Relaxed structures: C2/c Cu6Sn5(100) on P63/mmc Ru(0001)

1 cell of Cu6Sn5(100) on 11 of Ru(0001), with [010] along [5-4-10]; the film is strained by +1.4% and −3.8% in the plane and +1.3% along its normal. The learned potential PET-MAD placed the film on the substrate, for up to three pairs of terminations. DFT then relaxed up to 6 Å on each side of the interface, with the rest of the substrate held and the rest of the film rigid, and the same atoms of each slab alone.

The interface (36 Cu, 66 Ru and 30 Sn atoms), relaxed in r2SCAN+rVV10:
132
Lattice="-1.3496 7.0126 0 -9.4471 -2.3375 0 0 0 40.96" pbc="T T F"
Ru -9.446 -0.78 6.719
Ru -6.747 -0.78 6.719
Ru -4.048 -0.78 6.719
Ru -8.097 1.557 6.719
Ru -5.398 1.557 6.719
Ru -2.698 1.557 6.719
Ru -9.446 3.895 6.719
Ru -6.747 3.895 6.719
Ru -4.048 3.895 6.719
Ru -1.349 3.895 6.719
Ru -2.698 6.232 6.719
Ru -8.097 -1.558 8.771
Ru -9.447 0.78 8.771
Ru -6.748 0.779 8.771
Ru -4.049 0.78 8.771
Ru -1.349 0.779 8.771
Ru -8.097 3.117 8.771
Ru -5.398 3.117 8.771
Ru -2.699 3.117 8.771
Ru -6.748 5.455 8.771
Ru -4.049 5.455 8.771
Ru -1.349 5.455 8.771
Ru -9.448 -0.78 10.922
Ru -6.749 -0.78 10.922
Ru -4.049 -0.78 10.922
Ru -8.098 1.557 10.922
Ru -5.399 1.557 10.922
Ru -2.7 1.557 10.922
Ru -9.448 3.895 10.922
Ru -6.749 3.895 10.922
Ru -4.049 3.895 10.922
Ru -1.35 3.895 10.922
Ru -2.7 6.232 10.922
Ru -8.095 -1.551 13.074
Ru -9.444 0.783 13.077
Ru -6.755 0.772 13.082
Ru -4.052 0.784 13.079
Ru -1.353 0.783 13.069
Ru -8.088 3.108 13.074
Ru -5.405 3.115 13.08
Ru -2.698 3.116 13.071
Ru -6.757 5.446 13.068
Ru -4.058 5.454 13.068
Ru -1.344 5.45 13.06
Ru -2.691 6.242 15.149
Ru -9.449 -0.775 15.19
Ru -6.745 -0.781 15.215
Ru -4.076 -0.776 15.186
Ru -8.101 1.55 15.219
Ru -5.407 1.55 15.211
Ru -2.7 1.559 15.205
Ru -9.443 3.9 15.181
Ru -6.748 3.908 15.21
Ru -4.041 3.887 15.195
Ru -1.362 3.891 15.192
Ru -4.05 5.529 17.172
Ru -1.356 5.491 17.201
Ru -8.111 -1.577 17.254
Ru -6.757 0.747 17.315
Ru -9.517 0.774 17.279
Ru -4.032 0.773 17.261
Ru -1.357 0.76 17.261
Ru -8.102 3.125 17.254
Ru -5.409 3.109 17.262
Ru -2.696 3.105 17.298
Ru -6.762 5.435 17.32
Cu -6.759 3.619 19.403
Sn -4.145 4.331 19.421
Cu -1.56 4.305 19.393
Cu -6.985 -0.909 19.51
Cu -2.711 0.045 19.504
Cu -1.27 1.974 19.534
Sn -8.364 1.504 19.553
Sn -10.586 4.535 19.63
Sn -5.209 1.289 19.662
Cu -6.07 5.815 20.369
Cu -9.931 2.555 21.486
Cu -5.293 3.519 21.518
Sn -2.555 3.083 21.609
Sn -7.971 4.303 21.563
Cu -1.302 0.817 21.984
Cu -6.135 -0.204 22.288
Sn -3.463 -0.7 22.55
Sn -8.752 0.259 22.452
Sn -6.198 2.178 23.449
Sn -1.971 5.652 23.442
Cu -8.757 2.742 23.646
Cu -4.028 3.935 23.651
Sn -6.923 -1.669 24.523
Sn -2.684 1.745 24.537
Cu -9.632 -1.322 24.593
Cu -5 0.182 24.619
Sn -9.464 1.109 25.681
Cu -4.837 2.527 25.736
Cu -7.392 3.086 25.72
Cu -9.945 3.648 25.706
Cu -2.666 4.257 25.72
Sn -5.314 5.067 25.762
Cu -8.431 -1.018 26.824
Cu -3.797 0.489 26.847
Sn -1.301 -0.249 26.907
Sn -6.507 0.832 26.925
Cu -6.071 3.443 27.848
Cu -1.321 4.558 27.825
Sn -3.441 2.934 28.04
Sn -8.646 3.921 28.071
Sn -4.673 -1.058 28.849
Sn -9.88 -0.07 28.88
Cu -7.251 -0.578 29.072
Cu -2.55 0.64 29.093
Sn -6.767 1.987 29.987
Cu -9.486 2.326 30.012
Sn -2.528 5.463 30.03
Cu -4.906 3.908 30.064
Cu -8.456 0.251 31.137
Cu -3.368 -0.728 31.174
Cu -5.961 -0.322 31.201
Cu -1.248 0.951 31.194
Sn -9.34 4.702 31.227
Sn -3.87 1.824 31.295
Cu -8.204 2.561 32.166
Cu -3.611 4.28 32.192
Sn -1.07 3.41 32.492
Sn -6.271 4.62 32.61
Cu -9.333 -1.26 33.254
Cu -4.702 0.274 33.276
Sn -2.15 -0.165 33.627
Sn -7.282 0.225 33.667
Cu -6.875 2.716 34.227
Sn -9.478 3.562 34.349
Cu -2.377 4.614 34.32
Sn -4.251 2.706 34.391

The strained slab of C2/c Cu6Sn5(100) alone (36 Cu and 30 Sn atoms), relaxed in r2SCAN+rVV10:
66
Lattice="-1.3496 7.0126 0 -9.4471 -2.3375 0 0 0 28.8" pbc="T T F"
Sn -8.419 1.642 6.697
Sn -4.107 4.536 6.719
Cu -6.382 3.228 7.066
Cu -1.597 4.156 7.076
Sn -5.198 1.057 7.686
Sn -1.323 6.626 7.714
Cu -7.33 -0.7 8.008
Cu -9.777 -0.201 7.992
Cu -2.659 0.13 8.048
Cu -6.09 5.576 8.031
Sn -2.661 2.713 9.014
Sn -7.871 3.947 9.096
Cu -9.749 2.112 9.15
Cu -5.114 3.513 9.191
Cu -1.222 0.629 10.039
Cu -5.961 -0.497 10.088
Sn -8.563 0.028 10.345
Sn -4.71 5.943 10.332
Sn -5.969 1.967 11.062
Sn -1.733 5.338 11.094
Cu -8.531 2.534 11.316
Cu -3.788 3.637 11.328
Sn -2.505 1.484 12.238
Sn -8.093 5.083 12.224
Cu -9.453 -1.583 12.294
Cu -4.821 -0.078 12.32
Sn -9.285 0.849 13.382
Cu -4.658 2.267 13.437
Cu -7.213 2.826 13.421
Cu -9.766 3.388 13.407
Cu -2.487 3.996 13.421
Sn -5.135 4.806 13.463
Cu -8.252 -1.278 14.525
Cu -3.618 0.228 14.548
Sn -6.328 0.572 14.626
Sn -2.471 6.504 14.608
Cu -5.892 3.183 15.549
Cu -1.142 4.297 15.526
Sn -3.262 2.673 15.741
Sn -8.467 3.66 15.772
Sn -5.844 5.695 16.549
Sn -9.701 -0.33 16.581
Cu -7.072 -0.838 16.773
Cu -2.371 0.38 16.794
Sn -6.588 1.726 17.688
Cu -9.307 2.066 17.713
Sn -2.349 5.203 17.731
Cu -4.727 3.648 17.765
Cu -8.277 -0.009 18.838
Cu -5.782 -0.582 18.902
Cu -1.069 0.691 18.895
Sn -9.161 4.442 18.928
Cu -4.538 6.024 18.875
Sn -3.692 1.564 18.996
Cu -8.025 2.301 19.867
Cu -3.432 4.019 19.893
Sn -0.891 3.149 20.193
Sn -6.092 4.36 20.311
Cu -9.154 -1.52 20.955
Cu -4.522 0.014 20.977
Sn -1.971 -0.425 21.328
Sn -7.103 -0.035 21.368
Cu -6.696 2.455 21.928
Cu -2.198 4.354 22.021
Sn -4.072 2.446 22.092
Sn -9.299 3.302 22.05

The strained slab of C2/c Cu6Sn5(100) alone (36 Cu and 30 Sn atoms), relaxed in r2SCAN+rVV10:
66
Lattice="-1.3496 7.0126 0 -9.4471 -2.3375 0 0 0 28.8" pbc="T T F"
Sn -4.964 0.838 6.692
Sn -10.548 4.723 6.689
Cu -7.297 -0.447 6.771
Cu -2.383 0.096 6.867
Sn -8.399 1.796 7.408
Sn -4.099 4.625 7.407
Cu -6.133 3.074 7.841
Cu -1.492 4.597 7.855
Sn -1.753 1.905 8.553
Sn -7.334 5.378 8.587
Cu -8.514 -0.754 8.914
Cu -3.688 -0.106 8.948
Sn -10.097 3.814 9.826
Cu -9.641 1.252 9.934
Sn -4.823 2.034 9.881
Cu -7.516 2.918 9.892
Cu -2.8 4.03 9.884
Cu -5.275 4.608 9.979
Cu -0.348 1.226 11.047
Cu -4.956 -0.346 11.098
Sn -7.444 0.439 11.066
Sn -3.578 6.347 11.091
Cu -8.806 2.638 12.007
Cu -4.056 3.753 12.031
Sn -6.686 4.262 12.222
Sn -1.481 3.275 12.254
Sn -4.104 1.241 13.031
Sn -9.694 4.928 13.063
Cu -6.227 -0.458 13.276
Cu -1.526 0.761 13.254
Sn -7.555 1.75 14.198
Sn -3.316 5.164 14.183
Cu -10.054 2.48 14.254
Cu -5.239 3.313 14.28
Sn -0.775 2.386 15.342
Cu -7.573 -0.762 15.381
Cu -2.847 0.409 15.381
Cu -5.402 0.967 15.397
Sn -6.274 5.441 15.422
Cu -1.644 6.859 15.367
Cu -6.441 3.006 16.507
Cu -1.808 4.513 16.484
Sn -3.732 2.663 16.585
Sn -8.938 3.743 16.568
Cu -8.887 -1.091 17.474
Cu -4.161 0.105 17.486
Sn -6.812 0.584 17.705
Sn -2.953 6.574 17.747
Sn -9.787 1.195 18.488
Sn -5.558 4.621 18.454
Cu -2.963 4.087 18.701
Cu -7.677 2.889 18.753
Cu -0.75 1.114 19.634
Cu -5.37 -0.302 19.671
Sn -3.526 1.534 19.729
Sn -9.102 4.994 19.795
Cu -9.113 2.406 20.771
Cu -1.732 3.172 20.768
Cu -4.353 3.892 20.787
Cu -6.787 4.395 20.802
Sn -2.265 5.664 20.94
Sn -6.446 1.874 21.033
Cu -6.649 -0.6 21.744
Cu -1.995 0.855 21.767
Sn -3.976 -0.825 22.093
Sn -9.148 -0.107 22.076

The interface (36 Cu, 66 Ru and 30 Sn atoms), relaxed in r2SCAN+rVV10:
132
Lattice="-1.3496 7.0126 0 -9.4471 -2.3375 0 0 0 40.96" pbc="T T F"
Ru -9.446 -0.78 6.572
Ru -6.747 -0.78 6.572
Ru -4.048 -0.78 6.572
Ru -8.097 1.557 6.572
Ru -5.398 1.557 6.572
Ru -2.698 1.557 6.572
Ru -9.446 3.895 6.572
Ru -6.747 3.895 6.572
Ru -4.048 3.895 6.572
Ru -1.349 3.895 6.572
Ru -2.698 6.232 6.572
Ru -8.097 -1.558 8.624
Ru -9.447 0.78 8.624
Ru -6.748 0.779 8.624
Ru -4.049 0.78 8.624
Ru -1.349 0.779 8.624
Ru -8.097 3.117 8.624
Ru -5.398 3.117 8.624
Ru -2.699 3.117 8.624
Ru -6.748 5.455 8.624
Ru -4.049 5.455 8.624
Ru -1.349 5.455 8.624
Ru -9.448 -0.78 10.775
Ru -6.749 -0.78 10.775
Ru -4.049 -0.78 10.775
Ru -8.098 1.557 10.775
Ru -5.399 1.557 10.775
Ru -2.7 1.557 10.775
Ru -9.448 3.895 10.775
Ru -6.749 3.895 10.775
Ru -4.049 3.895 10.775
Ru -1.35 3.895 10.775
Ru -2.7 6.232 10.775
Ru -8.096 -1.56 12.919
Ru -9.447 0.771 12.928
Ru -6.744 0.767 12.928
Ru -4.043 0.776 12.918
Ru -1.35 0.785 12.92
Ru -8.099 3.112 12.921
Ru -5.396 3.11 12.921
Ru -2.696 3.109 12.915
Ru -4.049 5.446 12.922
Ru -1.352 5.446 12.919
Ru -6.754 5.454 12.919
Ru -4.068 -0.785 15.04
Ru -8.081 1.542 15.045
Ru -5.395 1.536 15.041
Ru -2.7 1.566 15.05
Ru -9.457 3.9 15.025
Ru -6.736 3.888 15.026
Ru -4.028 3.879 15.032
Ru -2.703 6.25 15.035
Ru -9.426 -0.793 15.06
Ru -6.759 -0.799 15.08
Ru -1.356 3.873 15.055
Ru -8.118 3.136 17.039
Ru -4.07 5.419 17.049
Ru -9.414 0.752 17.11
Ru -4.054 0.775 17.116
Ru -1.364 0.819 17.121
Ru -5.391 3.125 17.077
Ru -6.724 5.426 17.129
Ru -1.357 5.423 17.077
Ru -8.098 -1.573 17.165
Ru -6.749 0.752 17.154
Ru -2.715 3.095 17.153
Cu -9.536 3.528 19.207
Cu -4.993 4.508 19.235
Sn -2.785 6.302 19.25
Sn -6.859 2.621 19.29
Cu -7.95 0.036 19.41
Cu -3.047 1.529 19.408
Sn -5.135 -0.236 19.516
Sn -1.025 3.27 19.543
Sn -8.92 5.104 21.147
Cu -8.583 2.44 21.239
Sn -3.641 3.387 21.239
Cu -6.301 4.302 21.32
Cu -1.56 5.325 21.314
Cu -4.34 5.948 21.266
Cu -8.737 0.124 22.208
Cu -3.92 1.009 22.251
Sn -1.217 0.616 22.383
Sn -6.442 1.689 22.431
Cu -7.709 3.953 23.317
Cu -2.951 5.035 23.349
Sn -9.794 2.202 23.567
Sn -5.574 5.598 23.57
Sn -7.243 -0.782 24.347
Sn -3.002 2.543 24.315
Cu -0.425 2.063 24.538
Cu -5.125 0.845 24.56
Sn -6.453 3.052 25.482
Cu -8.952 3.782 25.538
Sn -2.214 6.466 25.468
Cu -4.137 4.615 25.564
Sn -9.12 1.35 26.626
Cu -8.639 -1.189 26.651
Sn -3.823 -0.27 26.707
Cu -6.471 0.54 26.665
Cu -1.745 1.711 26.666
Cu -4.3 2.269 26.681
Cu -10.153 3.477 27.769
Cu -5.34 4.308 27.792
Sn -2.63 3.965 27.87
Sn -7.836 5.045 27.852
Cu -7.816 0.239 28.77
Cu -3.066 1.354 28.794
Sn -0.49 0.876 29.017
Sn -5.696 1.863 28.985
Sn -8.683 2.529 29.804
Sn -4.442 5.889 29.763
Cu -6.539 4.14 30.023
Cu -1.854 5.423 29.975
Sn -2.393 2.841 30.936
Sn -6.616 -0.695 30.972
Cu -9.087 0.07 31
Cu -4.258 0.983 31.042
Cu -10.08 2.164 32.025
Cu -7.923 3.777 32.049
Cu -5.732 5.589 32.011
Cu -3.196 5.169 32.055
Sn -9.302 -2.299 32.322
Sn -5.361 3.018 32.489
Cu -5.514 0.473 33.162
Cu -0.976 2.283 33.159
Sn -2.839 0.487 33.482
Sn -7.999 1.119 33.461
Cu -9.204 3.409 34.109
Cu -4.571 4.956 34.121
Sn -7.209 5.089 34.38
Sn -2.023 4.463 34.461

The strained slab of C2/c Cu6Sn5(100) alone (36 Cu and 30 Sn atoms), relaxed in r2SCAN+rVV10:
66
Lattice="-1.3496 7.0126 0 -9.4471 -2.3375 0 0 0 28.8" pbc="T T F"
Sn -7.189 3.066 6.645
Sn -2.885 5.84 6.586
Cu -5.161 4.639 6.946
Cu -9.805 3.117 6.977
Sn -4.997 -0.12 7.536
Sn -0.706 2.902 7.514
Cu -7.464 0.587 7.914
Cu -2.558 1.084 7.924
Sn -8.99 5.032 8.6
Sn -3.753 3.303 8.692
Cu -6.408 4.26 9.025
Cu -1.719 5.18 9.021
Cu -4.259 5.884 9.044
Cu -8.623 2.458 9.061
Cu -8.752 0.05 10.016
Sn -1.161 0.515 10.137
Cu -3.92 0.947 10.076
Sn -6.381 1.739 10.101
Cu -7.804 3.92 11.039
Cu -3.034 4.952 11.1
Sn -9.893 2.152 11.309
Sn -5.654 5.524 11.272
Sn -3.063 2.495 12.049
Sn -7.303 -0.83 12.081
Cu -5.186 0.797 12.294
Cu -0.485 2.015 12.272
Sn -6.513 3.005 13.216
Sn -2.275 6.419 13.201
Cu -9.012 3.734 13.272
Cu -4.197 4.567 13.298
Cu -8.7 -1.237 14.385
Sn -3.883 -0.317 14.44
Cu -6.531 0.493 14.399
Sn -9.18 1.303 14.36
Cu -1.805 1.663 14.399
Cu -4.361 2.222 14.415
Cu -10.214 3.429 15.502
Cu -5.4 4.261 15.525
Sn -2.69 3.917 15.603
Sn -7.897 4.998 15.586
Cu -7.877 0.192 16.504
Cu -3.126 1.306 16.527
Sn -5.756 1.816 16.718
Sn -0.551 0.829 16.75
Sn -8.743 2.481 17.538
Sn -4.502 5.842 17.497
Cu -1.914 5.376 17.709
Cu -6.599 4.092 17.757
Sn -6.677 -0.742 18.705
Cu -9.148 0.022 18.734
Sn -2.453 2.794 18.67
Cu -4.318 0.935 18.776
Cu -5.792 5.541 19.745
Cu -10.141 2.116 19.759
Cu -7.983 3.73 19.783
Cu -3.257 5.121 19.789
Sn -10.712 4.666 20.056
Sn -5.421 2.97 20.223
Cu -5.574 0.425 20.896
Cu -1.036 2.236 20.893
Sn -2.9 0.44 21.216
Sn -8.06 1.072 21.194
Cu -9.264 3.361 21.842
Cu -4.631 4.909 21.855
Sn -7.27 5.042 22.114
Sn -2.083 4.416 22.194
